Relaxed structures: Fm-3m Ag(110) on R-3m SrCN2(01-12)

2 cells of Ag(110) on 1 of SrCN2(01-12), with [001] along [2-1-10]; the film is strained by −3.2% and −4.2% in the plane and +4.4% along its normal. The learned potential PET-MAD placed the film on the substrate, for up to three pairs of terminations. DFT then relaxed up to 6 Å on each side of the interface, with the rest of the substrate held and the rest of the film rigid, and the same atoms of each slab alone.

The interface (16 Ag, 6 C, 12 N and 6 Sr atoms), relaxed in r2SCAN+rVV10:
40
Lattice="3.9522 0 0 0 5.533 0 0 0 43.2" pbc="T T F"
N 0.002 2.302 7.103
C 0.003 1.136 7.456
Sr 1.979 3.843 7.5
N 0.003 5.491 7.839
N 1.975 3.756 10.063
C 1.975 2.625 10.539
Sr 0.001 5.396 10.5
N 1.976 1.496 11.019
N 0 5.188 13.133
Sr 1.976 1.298 13.641
C 0 4.065 13.641
N 0 2.942 14.149
N 1.976 1.066 16.251
Sr 0 2.71 16.759
C 1.976 5.476 16.759
N 1.976 4.354 17.267
N 3.952 2.51 19.384
C 3.951 1.386 19.885
Sr 1.976 4.167 19.868
N 3.952 0.262 20.383
N 1.975 3.995 22.48
C 1.975 2.827 22.857
Sr 3.951 0.068 22.993
N 1.975 1.659 23.236
Ag 1.972 1.541 25.59
Ag 1.972 4.306 25.701
Ag 3.948 0.162 27.057
Ag 3.948 2.918 27.079
Ag 1.972 1.538 28.576
Ag 1.972 4.308 28.625
Ag 3.948 0.161 30.095
Ag 3.948 2.921 30.098
Ag 1.972 1.542 31.609
Ag 1.972 4.308 31.609
Ag 3.946 0.162 33.105
Ag 3.946 2.928 33.105
Ag 1.968 1.541 34.644
Ag 1.968 4.307 34.644
Ag 3.942 0.158 36.076
Ag 3.942 2.924 36.076

The slab of R-3m SrCN2(01-12) alone (6 C, 12 N and 6 Sr atoms), relaxed in r2SCAN+rVV10:
24
Lattice="3.9522 0 0 0 5.533 0 0 0 30.24" pbc="T T F"
N 0.002 2.302 7.024
C 0.003 1.136 7.377
Sr 1.979 3.843 7.421
N 0.003 5.491 7.76
N 1.975 3.756 9.985
Sr 0.001 5.396 10.421
C 1.975 2.625 10.46
N 1.976 1.496 10.94
N 0 5.188 13.054
Sr 1.976 1.298 13.562
C 0 4.065 13.562
N 0 2.942 14.07
N 1.976 1.066 16.172
Sr 0 2.71 16.68
C 1.976 5.476 16.68
N 1.976 4.354 17.188
N 0 2.502 19.292
C 0 1.369 19.768
Sr 1.976 4.128 19.811
N 0 0.237 20.248
N 1.976 4.053 22.459
Sr 0.001 0.164 22.808
C 1.977 2.871 22.831
N 1.977 1.703 23.187

The strained slab of Fm-3m Ag(110) alone (16 Ag atoms), relaxed in r2SCAN+rVV10:
16
Lattice="3.9522 0 0 0 5.533 0 0 0 24" pbc="T T F"
Ag 1.966 1.561 6.776
Ag 1.966 4.328 6.777
Ag 3.944 0.177 8.211
Ag 3.944 2.944 8.208
Ag 1.97 1.561 9.751
Ag 1.97 4.327 9.752
Ag 3.948 0.178 11.247
Ag 3.947 2.944 11.249
Ag 1.972 1.56 12.758
Ag 1.972 4.327 12.758
Ag 3.945 0.18 14.253
Ag 3.945 2.946 14.253
Ag 1.968 1.559 15.793
Ag 1.968 4.326 15.793
Ag 3.942 0.176 17.224
Ag 3.942 2.942 17.224
